Relaxed structures: P63mc AlN(11-20) on Fm-3m ZrO2(110)

2 cells of AlN(11-20) on 3 of ZrO2(110), with [0001] along [001]; the film is strained by +2.2% and +0.3% in the plane and −0.5% along its normal. The learned potential PET-MAD placed the film on the substrate, for up to three pairs of terminations. DFT then relaxed up to 6 Å on each side of the interface, with the rest of the substrate held and the rest of the film rigid, and the same atoms of each slab alone.

The interface (48 Al, 48 N, 66 O and 33 Zr atoms), relaxed in r2SCAN+rVV10:
195
Lattice="0 5.0807 0 -10.7778 0 0 0 0 50.4" pbc="T T F"
O -8.981 1.227 6.666
O -5.389 1.227 6.666
O -1.796 1.227 6.666
O -8.982 3.863 6.665
O -5.389 3.863 6.665
O -1.797 3.863 6.665
Zr -7.184 5.079 6.929
Zr -3.592 5.079 6.929
Zr 0.001 5.079 6.929
Zr -8.98 2.539 8.32
Zr -5.387 2.539 8.32
Zr -1.795 2.539 8.32
O -7.184 1.272 8.502
O -3.592 1.272 8.502
O 0.001 1.272 8.502
O -10.776 3.796 8.502
O -7.184 3.796 8.502
O -3.591 3.796 8.502
O -8.981 1.271 10.296
O -5.388 1.271 10.296
O -1.796 1.271 10.296
O -8.981 3.819 10.296
O -5.389 3.819 10.296
O -1.796 3.819 10.296
Zr -7.186 0 10.369
Zr -3.593 0 10.369
Zr 0 0 10.369
O -7.185 1.27 12.085
O -3.593 1.27 12.085
O 0 1.27 12.085
Zr -8.982 2.54 12.085
Zr -5.389 2.54 12.085
Zr -1.796 2.54 12.085
O -7.185 3.811 12.085
O -3.593 3.811 12.085
O 0 3.811 12.085
Zr -7.185 0 13.881
Zr -3.593 0 13.881
Zr 0 0 13.881
O -8.982 1.27 13.881
O -5.389 1.27 13.881
O -1.796 1.27 13.881
O -8.982 3.811 13.881
O -5.389 3.811 13.881
O -1.796 3.811 13.881
O -7.185 1.27 15.677
O -3.593 1.27 15.677
O 0 1.27 15.677
Zr -8.982 2.54 15.677
Zr -5.389 2.54 15.677
Zr -1.796 2.54 15.677
O -7.185 3.811 15.677
O -3.593 3.811 15.677
O 0 3.811 15.677
Zr -7.185 0 17.474
Zr -3.593 0 17.474
Zr 0 0 17.474
O -8.982 1.27 17.474
O -5.389 1.27 17.474
O -1.796 1.27 17.474
O -8.982 3.811 17.474
O -5.389 3.811 17.474
O -1.796 3.811 17.474
O -7.185 1.27 19.27
O -3.593 1.27 19.27
O 0 1.27 19.27
Zr -8.982 2.54 19.27
Zr -5.389 2.54 19.27
Zr -1.796 2.54 19.27
O -7.185 3.811 19.27
O -3.593 3.811 19.27
O 0 3.811 19.27
Zr -3.593 5.064 20.988
Zr -7.169 0.018 21.128
O -1.644 1.144 21.099
O -9.068 1.247 21.059
O -5.422 1.315 21.097
O -2.156 3.579 21.143
O -8.82 3.787 21.124
O -5.312 3.847 21.069
Zr -10.685 5.07 21.085
O -0.127 3.559 22.432
O -3.482 0.992 22.756
O -7.36 1.302 22.865
Zr -5.397 2.399 22.876
Zr -1.821 2.361 22.87
Zr -9.011 2.741 22.952
O -6.928 3.818 22.961
O -10.766 1.251 23.213
O -3.583 3.489 23.341
O -9.049 4.334 24.117
O -5.357 1.115 24.379
Zr -7.189 0.016 24.68
Zr -3.79 4.928 24.718
O -2.353 1.316 24.991
Zr -10.574 0.552 25.075
O -0.614 3.863 25.118
O -8.696 1.501 25.316
O -5.544 3.897 25.293
N -2.745 4.272 26.732
Al -0.983 3.46 26.792
N -7.905 4.342 26.783
Al -2.381 1.027 26.86
N -0.639 1.608 26.869
N -6.274 1.658 26.937
Al -6.219 3.47 26.904
Al -7.978 1.139 27.014
Al -5.283 1.03 28.322
N -3.451 1.685 28.273
Al -8.886 3.646 28.265
Al -3.534 3.605 28.298
N -10.717 4.201 28.259
Al -10.643 1.037 28.425
N -5.29 4.2 28.369
N -8.916 1.734 28.451
Al -7.949 1.071 29.931
Al -2.596 1.052 29.875
N -6.158 1.673 29.914
N -0.81 1.67 29.911
Al -6.194 3.591 29.9
Al -0.802 3.589 29.869
N -7.993 4.234 29.867
N -2.594 4.211 29.854
Al -10.672 1.057 31.445
Al -5.274 1.052 31.442
N -8.885 1.684 31.448
N -3.486 1.677 31.419
Al -8.881 3.603 31.419
Al -3.489 3.598 31.419
N -10.676 4.218 31.412
N -5.279 4.216 31.436
Al -7.978 1.057 32.974
Al -2.589 1.057 32.974
N -6.186 1.677 32.973
N -0.798 1.677 32.973
Al -6.184 3.598 32.974
Al -0.796 3.598 32.974
N -7.976 4.218 32.974
N -2.587 4.218 32.974
Al -10.672 1.057 34.517
Al -5.284 1.057 34.517
N -8.881 1.677 34.517
N -3.492 1.677 34.517
Al -8.879 3.598 34.518
Al -3.49 3.598 34.518
N -10.671 4.218 34.518
N -5.282 4.218 34.518
Al -7.978 1.057 36.061
Al -2.589 1.057 36.061
N -6.186 1.677 36.06
N -0.798 1.677 36.06
Al -6.184 3.598 36.061
Al -0.796 3.598 36.061
N -7.976 4.218 36.062
N -2.587 4.218 36.062
Al -10.672 1.057 37.604
Al -5.284 1.057 37.604
N -8.881 1.677 37.604
N -3.492 1.677 37.604
Al -8.879 3.598 37.605
Al -3.49 3.598 37.605
N -10.671 4.218 37.605
N -5.282 4.218 37.605
Al -7.977 1.056 39.143
Al -2.588 1.056 39.143
N -6.188 1.679 39.144
N -0.799 1.679 39.144
Al -6.187 3.597 39.143
Al -0.798 3.597 39.143
N -7.975 4.219 39.145
N -2.586 4.219 39.145
Al -10.669 1.058 40.668
Al -5.28 1.058 40.668
N -8.873 1.676 40.686
N -3.484 1.676 40.686
Al -8.885 3.598 40.668
Al -3.497 3.598 40.668
N -10.681 4.217 40.687
N -5.292 4.217 40.687
N -6.19 1.69 42.238
N -0.801 1.69 42.238
N -7.976 4.231 42.24
N -2.587 4.231 42.24
Al -7.966 1.068 42.275
Al -2.577 1.068 42.275
Al -6.2 3.609 42.274
Al -0.811 3.609 42.274
Al -10.504 0.959 43.564
Al -5.115 0.959 43.564
Al -9.053 3.498 43.565
Al -3.664 3.498 43.565
N -8.896 1.731 43.73
N -3.507 1.731 43.73
N -10.66 4.272 43.73
N -5.271 4.272 43.73

The strained slab of P63mc AlN(11-20) alone (48 Al and 48 N atoms), relaxed in r2SCAN+rVV10:
96
Lattice="0 5.0807 0 -10.7778 0 0 0 0 30.24" pbc="T T F"
N -6.187 1.712 6.664
N -0.798 1.712 6.664
N -7.951 4.252 6.664
N -2.562 4.253 6.664
Al -7.799 0.943 6.83
Al -2.41 0.943 6.83
Al -6.339 3.483 6.83
Al -0.95 3.483 6.83
Al -10.648 1.053 8.126
Al -5.259 1.053 8.126
Al -8.879 3.594 8.126
Al -3.49 3.594 8.126
N -8.87 1.675 8.165
N -3.481 1.675 8.165
N -10.657 4.215 8.165
N -5.268 4.215 8.165
Al -7.961 1.042 9.731
Al -2.572 1.042 9.731
N -6.166 1.659 9.717
N -0.776 1.659 9.717
Al -6.176 3.583 9.731
Al -0.787 3.583 9.732
N -7.972 4.2 9.717
N -2.583 4.2 9.717
Al -10.659 1.042 11.259
Al -5.27 1.042 11.259
N -8.869 1.664 11.263
N -3.48 1.664 11.263
Al -8.867 3.583 11.259
Al -3.478 3.583 11.259
N -10.657 4.204 11.263
N -5.268 4.204 11.263
Al -7.965 1.042 12.805
Al -2.576 1.042 12.805
N -6.173 1.662 12.804
N -0.784 1.662 12.804
Al -6.171 3.582 12.805
Al -0.782 3.582 12.805
N -7.963 4.203 12.806
N -2.574 4.203 12.806
Al -10.659 1.042 14.348
Al -5.27 1.042 14.348
N -8.868 1.662 14.348
N -3.479 1.662 14.348
Al -8.866 3.582 14.349
Al -3.477 3.582 14.349
N -10.658 4.203 14.349
N -5.269 4.203 14.349
Al -7.965 1.042 15.892
Al -2.576 1.042 15.892
N -6.173 1.662 15.891
N -0.784 1.662 15.891
Al -6.171 3.582 15.892
Al -0.782 3.582 15.892
N -7.963 4.203 15.893
N -2.574 4.203 15.893
Al -10.659 1.042 17.435
Al -5.27 1.042 17.435
N -8.868 1.662 17.435
N -3.479 1.662 17.435
Al -8.866 3.582 17.436
Al -3.477 3.582 17.436
N -10.658 4.203 17.436
N -5.269 4.203 17.436
Al -7.963 1.041 18.974
Al -2.574 1.041 18.974
N -6.175 1.664 18.974
N -0.786 1.664 18.974
Al -6.174 3.582 18.974
Al -0.785 3.582 18.974
N -7.962 4.204 18.976
N -2.573 4.204 18.976
Al -10.656 1.043 20.498
Al -5.267 1.043 20.498
N -8.86 1.66 20.517
N -3.471 1.66 20.517
Al -8.872 3.583 20.499
Al -3.483 3.583 20.499
N -10.667 4.201 20.518
N -5.278 4.201 20.518
Al -7.952 1.053 22.106
Al -2.563 1.053 22.106
N -6.176 1.675 22.069
N -0.787 1.675 22.069
Al -6.186 3.593 22.105
Al -0.798 3.593 22.105
N -7.963 4.215 22.071
N -2.574 4.215 22.071
Al -10.491 0.943 23.395
Al -5.102 0.943 23.395
Al -9.04 3.483 23.396
Al -3.651 3.483 23.396
N -8.883 1.716 23.561
N -3.494 1.716 23.561
N -10.646 4.256 23.561
N -5.257 4.256 23.561
